Relaxed structures from a DFT study of one He atom in amorphous Nb2O5

They can include metastable forms, forms that only their symmetry keeps from distorting, and reference structures, such as a clean host or a free molecule. Many lattices were held, and may come from another functional. Learned potentials proposed many of the starting structures, and made any amorphous part.

A cell of the film with one added He (1 He, 30 Nb and 75 O atoms), relaxed in r2SCAN+rVV10:
106
Lattice="11.51 -0.0138 0.5725 -0.0095 10.7479 0.6406 0.5719 0.6494 11.3502" pbc="T T T"
O 5.173 1.588 0.367
Nb 3.146 1.665 0.394
O 9.984 1.394 0.709
O 5.358 5.446 0.659
Nb 2.343 6.623 0.761
O 10.429 5.355 0.919
Nb 5.652 3.279 1.018
Nb 10.057 7.288 0.975
O 3.704 3.345 1.152
O 3.947 7.7 1.358
O 7.41 2.598 1.478
O 0.678 6.982 1.632
O 1.82 1.248 1.657
He 0.807 3.887 1.842
O 8.146 10.541 1.901
Nb 8.888 1.671 2.213
O 3.052 5.681 2.228
O 6.314 7.531 2.461
Nb 6.643 9.507 2.502
O 5.762 4.508 2.737
Nb 4.871 6.326 2.679
O 9.466 3.357 2.913
O 9.824 7.586 2.885
O 0.861 9.402 3.022
Nb 0.825 0.557 3.139
O 10.677 0.845 3.122
O 5.37 2.171 3.298
O 5.455 10.433 3.49
O 8.193 5.823 3.715
O 2.923 0.376 3.874
O 8.228 1.002 3.871
Nb 11.624 7.79 3.917
O 4.163 7.735 3.989
O 7.789 9.006 4.047
O 0.861 2.162 4.243
Nb 4.572 0.659 4.406
Nb 9.153 4.32 4.465
O 1.255 6.957 4.509
Nb 5.584 3.681 4.562
O 4.959 5.588 4.639
O 10.906 4.806 4.662
Nb 8.43 7.421 4.704
O 7.387 3.315 4.938
O 4.118 2.522 5.22
O 10.178 8.121 5.301
O 1.734 4.498 5.45
O 0.429 10.263 5.489
O 9.726 2.793 5.743
O 6.716 7.333 5.698
Nb 4.835 7.404 5.679
O 6.423 0.574 5.755
Nb 8.252 1.23 5.775
O 4.746 9.414 5.827
Nb 11.692 3.36 6.008
O 8.849 5.897 6.151
Nb 1.289 6.13 6.32
O 5.479 3.928 6.621
O 4.14 0.639 6.654
O 3.248 6.598 6.655
O 0.389 7.744 6.764
O 9.339 10.588 6.885
O 0.529 2.553 7.07
Nb 4.426 2.538 7.256
O 11.11 5.162 7.25
Nb 10.896 9.336 7.257
O 7.852 1.927 7.55
Nb 5.388 9.87 7.68
O 2.811 3.189 7.804
O 4.947 7.945 7.789
Nb 9.315 5.864 7.999
O 9.404 8.009 8.129
O 7.163 9.563 8.218
O 1.637 5.91 8.35
O 8.518 4.258 8.402
O 2.47 8.577 8.649
Nb 3.339 6.808 8.74
O 5.519 2.251 8.803
Nb 1.321 2.404 8.859
O 11.541 9.883 8.896
O 4.753 5.54 8.967
O 1.885 0.607 9.119
Nb 7.351 2.843 9.109
O 7.686 6.583 9.125
O 4.798 10.127 9.448
O 11.031 1.482 9.631
O 10.429 5.938 9.588
Nb 8.191 8.664 9.551
Nb 1.343 9.516 9.794
O 0.497 3.81 9.873
Nb 6.053 6.359 10.156
O 8.914 10.208 10.231
O 8.322 1.903 10.289
O 2.777 2.774 10.267
O 6.699 4.377 10.43
O 4.282 7.526 10.384
O 6.555 8.27 10.488
Nb 11.898 5.647 10.653
O 2.352 6.072 10.693
Nb 9.91 0.712 10.805
O 11.92 7.79 10.793
O 2.57 9.098 11.263
Nb 4.812 9.676 11.293
O 9.097 7.924 11.407
O 11.11 9.891 11.832
O 3.963 11.164 11.931
O 6.414 10.233 12.107

A cell of the film with one added He (1 He, 30 Nb and 75 O atoms), relaxed in r2SCAN+rVV10:
106
Lattice="11.51 -0.0138 0.5725 -0.0095 10.7479 0.6406 0.5719 0.6494 11.3502" pbc="T T T"
O 5.183 1.582 0.402
Nb 3.159 1.67 0.421
O 10.005 1.396 0.736
O 5.388 5.446 0.689
Nb 2.381 6.623 0.786
O 10.485 5.361 0.936
Nb 10.101 7.295 1
Nb 5.667 3.27 1.053
O 3.723 3.35 1.177
O 3.981 7.701 1.383
O 7.41 2.56 1.535
O 1.832 1.262 1.683
O 0.718 6.988 1.657
O 8.182 10.527 1.93
Nb 8.907 1.655 2.246
O 3.084 5.684 2.256
O 6.351 7.529 2.479
Nb 6.674 9.504 2.531
Nb 4.907 6.327 2.704
O 5.795 4.508 2.764
O 9.487 3.35 2.929
O 9.864 7.584 2.911
O 0.9 9.405 3.045
Nb 0.848 0.557 3.166
O 10.697 0.832 3.152
O 5.382 2.176 3.322
Nb 0.153 7.808 3.369
O 5.495 10.438 3.523
O 8.227 5.823 3.74
O 2.952 0.374 3.895
O 8.252 0.99 3.907
O 4.208 7.742 4.011
O 7.822 8.999 4.075
O 0.891 2.165 4.262
Nb 4.599 0.661 4.433
Nb 9.186 4.316 4.481
O 1.296 6.961 4.533
Nb 5.613 3.682 4.589
O 10.942 4.802 4.671
O 4.992 5.591 4.664
Nb 8.47 7.418 4.733
O 7.417 3.314 4.957
O 4.147 2.522 5.251
O 10.218 8.123 5.325
O 1.773 4.499 5.47
O 0.46 10.261 5.515
O 6.756 7.328 5.728
Nb 4.877 7.409 5.702
O 6.449 0.588 5.794
Nb 8.285 1.234 5.806
O 9.758 2.796 5.763
O 4.784 9.419 5.854
Nb 11.727 3.367 6.026
O 8.89 5.894 6.176
Nb 1.33 6.132 6.341
O 5.511 3.928 6.647
O 4.163 0.637 6.682
O 3.29 6.604 6.672
O 0.419 7.738 6.791
O 9.374 10.594 6.917
O 0.565 2.55 7.085
Nb 4.459 2.537 7.283
O 11.152 5.155 7.266
Nb 10.926 9.334 7.284
O 7.89 1.94 7.578
Nb 5.421 9.878 7.708
O 2.845 3.19 7.828
O 4.989 7.948 7.813
Nb 9.36 5.867 8.024
O 9.424 8.018 8.137
O 7.194 9.573 8.25
O 8.571 4.263 8.448
O 1.692 5.913 8.367
O 2.516 8.584 8.665
O 5.556 2.252 8.829
Nb 3.39 6.814 8.758
Nb 1.347 2.408 8.876
O 11.574 9.879 8.922
O 4.799 5.543 8.988
O 1.915 0.613 9.14
Nb 7.386 2.846 9.138
O 7.734 6.579 9.168
O 4.832 10.132 9.478
O 10.505 5.992 9.58
Nb 8.225 8.664 9.576
O 11.058 1.487 9.654
Nb 1.389 9.519 9.81
O 0.521 3.823 9.876
Nb 6.093 6.359 10.188
O 8.342 1.894 10.319
O 2.796 2.78 10.291
O 8.949 10.205 10.261
O 4.323 7.527 10.406
O 6.725 4.37 10.467
O 6.594 8.271 10.518
Nb 11.952 5.66 10.667
O 2.395 6.071 10.716
Nb 9.944 0.711 10.831
O 11.972 7.803 10.824
He 9.327 4.361 11.107
O 2.612 9.1 11.284
Nb 4.838 9.684 11.323
O 9.142 7.921 11.43
O 11.145 9.898 11.861
O 3.98 11.168 11.961
O 6.438 10.24 12.139

A cell of the film with one added He (1 He, 30 Nb and 75 O atoms), relaxed in r2SCAN+rVV10:
106
Lattice="11.3899 -0.5111 0.0413 -0.4884 11.5831 0.5263 0.0426 0.534 10.9137" pbc="T T T"
O 10.022 0.439 0.269
O 3.234 2.212 0.837
O 10.057 7.056 0.833
O 7.426 7.281 0.831
Nb 0.555 8.472 0.789
O 2.589 4.68 0.882
O 0.864 6.57 0.948
O 7.318 0.028 0.984
O -0.027 3.903 1.117
O 8.52 4.83 1.227
Nb 10.415 5.066 1.23
Nb 6.649 5.407 1.248
Nb 3.049 6.434 1.195
O 4.878 6.379 1.255
O 2.509 8.486 1.429
O 4.939 9.689 1.394
Nb 1.66 3.034 1.529
O 5.873 3.761 1.672
Nb 8.897 -0.146 1.819
O 8.954 9.603 1.83
O 5.49 1.173 2.282
O 0.119 9.069 2.543
O 0.763 1.545 2.591
Nb 5.285 10.944 2.817
O 9.011 1.276 3.025
O 10.592 5.361 3.064
O 2.764 6.377 3.117
O 3.283 10.69 3.139
O 2.093 3.672 3.226
O 6.711 5.866 3.165
O 8.742 7.626 3.34
Nb 5.485 2.802 3.351
O 7.086 10.368 3.596
Nb 10.186 8.613 3.908
O 4.59 4.373 3.963
O 9.896 10.502 4.101
Nb 0.377 0.77 4.229
O 7.099 2.827 4.183
O 4.111 1.889 4.398
Nb 2.856 5.04 4.39
Nb 7.429 6.829 4.546
O 5.841 8.218 4.635
O 9.961 3.487 4.761
O 5.001 10.741 4.799
Nb 8.818 2.018 4.929
O 1.017 10.77 4.891
Nb 10.662 5.277 5.039
Nb 2.924 10.442 4.96
O 1.088 5.414 5.114
O 10.835 7.326 5.084
O 7.67 0.342 5.208
O 10.332 0.893 5.341
O 8.695 5.732 5.277
O 1.579 1.628 5.444
O 3.195 8.706 5.519
O 8.239 8.636 5.614
Nb 6.791 10.19 5.582
O 3.783 6.194 5.743
Nb 3.341 1.733 6.176
Nb 4.813 7.762 6.172
O 3.041 3.86 6.315
O 6.506 6.609 6.326
O 5.309 2.256 6.632
O 3.113 11.456 6.588
O 8.127 2.488 6.687
O 10.653 4.994 7.034
O 5.487 9.489 6.962
O 10.407 9.204 7.243
O 7.803 10.201 7.473
Nb 3.583 5.114 7.643
Nb 8.675 8.371 7.568
O 5.477 4.569 7.731
Nb 6.577 2.567 7.838
O 1.521 9.559 7.832
O 2.094 6.417 7.872
O 8.638 6.448 7.988
O 4.705 6.913 8.006
O 3.053 1.715 8.121
O 6.782 0.617 8.227
O 0.109 0.457 8.398
Nb 6.647 6.082 8.394
Nb 9.647 4.585 8.51
O 7.718 4.218 8.556
O 6.984 8.122 8.616
O 10.243 2.735 8.838
Nb 1.958 8.015 8.807
Nb -0.117 10.143 8.872
Nb 6.377 10.334 8.854
O 3.22 4.16 9.171
O 9.396 8.852 9.334
O 5.421 2.532 9.527
O 0.274 8.125 9.549
O 4.604 9.917 9.501
Nb 11.108 1.338 9.711
Nb 3.635 2.312 9.87
O 10.293 5.291 10.02
O 6.408 5.867 10.192
O 3.155 7.773 10.238
O 1.676 10.011 10.267
O 7.445 10.212 10.329
O 1.269 2.462 10.369
O 3.772 0.426 10.491
O 10.785 9.837 10.932
He 8.032 2.986 10.983
Nb 3.559 10.199 11.043
Nb 8.75 8.997 11.277

A cell of the film with one added He (1 He, 30 Nb and 75 O atoms), relaxed in r2SCAN+rVV10:
106
Lattice="11.3899 -0.5111 0.0413 -0.4884 11.5831 0.5263 0.0426 0.534 10.9137" pbc="T T T"
O 10.035 0.451 0.272
O 3.221 2.19 0.842
O 10.055 7.044 0.831
O 7.43 7.27 0.828
Nb 0.554 8.459 0.791
O 2.598 4.678 0.886
O 0.867 6.561 0.949
O 7.318 0.059 0.972
O -0.023 3.906 1.113
O 8.514 4.802 1.21
Nb 10.41 5.062 1.232
Nb 6.651 5.397 1.24
Nb 3.055 6.438 1.201
O 4.879 6.382 1.256
O 2.51 8.486 1.431
O 4.943 9.697 1.387
Nb 1.664 3.046 1.531
He 1.082 11.289 1.607
O 5.857 3.762 1.675
Nb 8.892 -0.133 1.808
O 8.939 9.614 1.817
O 5.485 1.179 2.286
O 0.741 1.587 2.62
O 0.108 9.033 2.552
Nb 5.283 10.953 2.813
O 9.008 1.273 3.033
O 10.579 5.355 3.063
O 2.771 6.38 3.121
O 3.289 10.691 3.137
O 2.111 3.679 3.228
O 6.718 5.864 3.156
O 8.742 7.631 3.334
Nb 5.482 2.809 3.359
O 7.085 10.38 3.587
Nb 10.185 8.606 3.921
O 4.601 4.382 3.98
O 9.907 10.499 4.098
Nb 0.368 0.778 4.24
O 7.099 2.83 4.185
O 4.109 1.893 4.402
Nb 2.859 5.043 4.395
Nb 7.429 6.829 4.539
O 5.843 8.221 4.63
O 9.964 3.481 4.762
O 5.004 10.745 4.796
Nb 8.814 2.019 4.933
O 1.025 10.781 4.881
Nb 10.659 5.272 5.046
Nb 2.927 10.448 4.96
O 1.087 5.418 5.108
O 10.83 7.319 5.099
O 7.666 0.344 5.213
O 8.69 5.728 5.27
O 10.324 0.889 5.356
O 1.576 1.628 5.458
O 3.196 8.712 5.519
O 8.244 8.637 5.607
Nb 6.793 10.193 5.575
O 3.78 6.202 5.748
Nb 3.34 1.734 6.182
Nb 4.816 7.767 6.169
O 3.041 3.864 6.317
O 6.505 6.612 6.321
O 5.308 2.252 6.642
O 3.116 11.458 6.59
O 8.124 2.498 6.69
O 10.647 4.988 7.03
O 5.49 9.493 6.956
O 10.408 9.205 7.243
O 7.807 10.198 7.467
Nb 3.587 5.118 7.644
Nb 8.677 8.37 7.563
O 5.483 4.571 7.725
Nb 6.577 2.563 7.848
O 1.522 9.557 7.836
O 2.094 6.414 7.875
O 8.633 6.442 7.983
O 4.707 6.917 8.005
O 3.047 1.72 8.124
O 6.784 0.614 8.23
O 0.111 0.452 8.408
Nb 6.647 6.082 8.392
Nb 9.642 4.583 8.513
O 7.717 4.21 8.587
O 6.986 8.122 8.61
O 10.241 2.733 8.827
Nb 1.96 8.012 8.809
Nb 6.38 10.33 8.849
Nb -0.117 10.137 8.877
O 3.23 4.165 9.175
O 9.394 8.844 9.331
O 5.421 2.538 9.533
O 4.609 9.906 9.493
O 0.277 8.12 9.552
Nb 11.112 1.346 9.706
Nb 3.634 2.314 9.871
O 10.3 5.289 10.015
O 6.392 5.873 10.188
O 3.157 7.776 10.241
O 1.673 10.011 10.273
O 7.444 10.205 10.326
O 1.271 2.481 10.355
O 3.791 0.422 10.467
O 10.78 9.821 10.935
Nb 3.564 10.193 11.035
Nb 8.749 8.993 11.276

A cell of the film with one added He (1 He, 30 Nb and 75 O atoms), relaxed in r2SCAN+rVV10:
106
Lattice="11.3899 -0.5111 0.0413 -0.4884 11.5831 0.5263 0.0426 0.534 10.9137" pbc="T T T"
O 10.035 0.459 0.253
O 3.257 2.22 0.848
O 10.051 7.057 0.836
O 7.426 7.273 0.824
Nb 0.545 8.468 0.795
O 2.588 4.678 0.891
O 7.321 0.069 0.97
O 0.859 6.569 0.957
O -0.021 3.907 1.123
O 8.517 4.808 1.219
Nb 10.414 5.066 1.237
Nb 6.653 5.396 1.238
Nb 3.052 6.433 1.202
O 4.878 6.376 1.26
O 2.51 8.482 1.435
O 4.947 9.704 1.387
Nb 1.669 3.034 1.53
O 5.868 3.762 1.682
Nb 8.896 -0.125 1.801
O 8.925 9.625 1.802
O 5.489 1.182 2.285
O 0.114 9.072 2.548
O 0.767 1.547 2.595
Nb 5.285 10.957 2.814
O 9.016 1.283 3.03
O 10.582 5.358 3.07
O 2.759 6.374 3.126
O 3.284 10.695 3.135
O 2.101 3.666 3.232
O 6.724 5.872 3.155
O 8.755 7.642 3.334
Nb 5.481 2.807 3.366
O 7.086 10.387 3.585
Nb 10.196 8.614 3.928
O 4.597 4.381 3.976
O 9.901 10.504 4.095
Nb 0.376 0.769 4.231
O 7.099 2.828 4.195
O 4.105 1.888 4.398
Nb 2.851 5.035 4.394
Nb 7.434 6.837 4.536
O 5.846 8.225 4.63
O 9.955 3.487 4.781
O 5.001 10.745 4.796
Nb 8.817 2.014 4.929
O 1.016 10.768 4.89
Nb 10.66 5.279 5.05
Nb 2.925 10.444 4.957
O 1.085 5.405 5.115
O 10.844 7.324 5.101
O 7.671 0.337 5.205
O 10.332 0.89 5.347
O 8.694 5.739 5.271
O 1.578 1.625 5.452
O 3.197 8.705 5.5
O 8.247 8.641 5.606
Nb 6.786 10.188 5.574
O 3.775 6.194 5.747
Nb 3.339 1.73 6.185
Nb 4.813 7.756 6.163
O 3.041 3.86 6.32
O 6.503 6.607 6.315
O 5.309 2.268 6.615
O 3.115 11.453 6.589
O 8.125 2.463 6.704
O 10.652 5.018 7.037
O 5.471 9.483 6.955
O 10.405 9.223 7.241
O 7.778 10.188 7.465
Nb 3.588 5.113 7.645
Nb 8.673 8.381 7.565
O 5.487 4.563 7.73
Nb 6.568 2.562 7.834
O 1.528 9.547 7.836
O 2.089 6.403 7.873
O 8.635 6.454 7.985
O 4.706 6.908 8.001
O 3.069 1.724 8.126
O 6.708 0.589 8.205
He 9.19 0.565 8.288
O 0.213 0.46 8.419
Nb 6.653 6.079 8.388
Nb 9.656 4.591 8.518
O 7.734 4.206 8.572
O 6.976 8.114 8.608
O 10.328 2.77 8.834
Nb 1.952 7.998 8.813
Nb 6.333 10.311 8.844
Nb -0.105 10.14 8.872
O 3.234 4.163 9.18
O 9.389 8.87 9.327
O 5.438 2.533 9.539
O 0.266 8.122 9.548
O 4.568 9.885 9.504
Nb 11.149 1.347 9.71
Nb 3.652 2.32 9.884
O 10.292 5.307 10.027
O 6.401 5.863 10.185
O 3.14 7.74 10.242
O 1.673 9.998 10.275
O 7.412 10.197 10.314
O 1.293 2.469 10.399
O 3.764 0.43 10.493
O 10.78 9.833 10.932
Nb 3.549 10.202 11.055
Nb 8.739 9 11.267
